Relaxed crystal structures

BaTiSi3O9 (P-6c2), relaxed in r2SCAN+rVV10:
{"group": "P-6c2", "cell": {"a": 6.631, "c": 9.776}, "sites": [["Ba", "2e", "2/3", "1/3", 0], ["Ti", "2c", "1/3", "2/3", 0], ["Si", "6k", 0.0697, 0.2893, 0.25], ["O", "6k", 0.2553, 0.1946, 0.25], ["O", "12l", 0.0866, 0.4305, 0.1129]]}

NaBaV3O9 (P-6c2), relaxed in r2SCAN+rVV10:
{"group": "P-6c2", "cell": {"a": 7.106, "c": 10.629}, "sites": [["Ba", "2e", "2/3", "1/3", 0], ["Na", "2c", "1/3", "2/3", 0], ["V", "6k", 0.033, 0.2786, 0.25], ["O", "6k", 0.2495, 0.2184, 0.25], ["O", "12l", 0.0355, 0.4124, 0.1229]]}

BaTiSi3O9 (P63), relaxed in r2SCAN+rVV10:
{"group": "P6_3", "cell": {"a": 6.745, "c": 9.926}, "sites": [["Ba", "2b", "1/3", "2/3", 0.08], ["Ti", "2a", 0, 0, 0.0179], ["Si", "6c", 0.3763, 0.2497, 0.2675], ["O", "6c", 0.4855, 0.0803, 0.2608], ["O", "6c", 0.2273, 0.2344, 0.1389], ["O", "6c", 0.2579, 0.2177, 0.4123]]}

BaTiSi3O9 (P63), relaxed in r2SCAN:
{"group": "P6_3", "cell": {"a": 6.777, "c": 9.944}, "sites": [["Ba", "2b", "1/3", "2/3", 0.08], ["Ti", "2a", 0, 0, 0.0162], ["Si", "6c", 0.3769, 0.2481, 0.2657], ["O", "6c", 0.4876, 0.0812, 0.259], ["O", "6c", 0.228, 0.2325, 0.1374], ["O", "6c", 0.2584, 0.2143, 0.4103]]}

BaAgP3O9 (P-6c2), relaxed in r2SCAN+rVV10:
{"group": "P-6c2", "cell": {"a": 6.791, "c": 10.725}, "sites": [["Ba", "2e", "2/3", "1/3", 0], ["Ag", "2c", "1/3", "2/3", 0], ["P", "6k", 0.0198, 0.2626, 0.25], ["O", "6k", 0.2205, 0.2055, 0.25], ["O", "12l", 0.0212, 0.375, 0.1305]]}

BaZrSi3O9 (P-6c2), relaxed in r2SCAN+rVV10:
{"group": "P-6c2", "cell": {"a": 6.762, "c": 10.038}, "sites": [["Ba", "2e", "2/3", "1/3", 0], ["Zr", "2c", "1/3", "2/3", 0], ["Si", "6k", 0.0555, 0.2796, 0.25], ["O", "6k", 0.2463, 0.1977, 0.25], ["O", "12l", 0.0715, 0.4193, 0.1168]]}
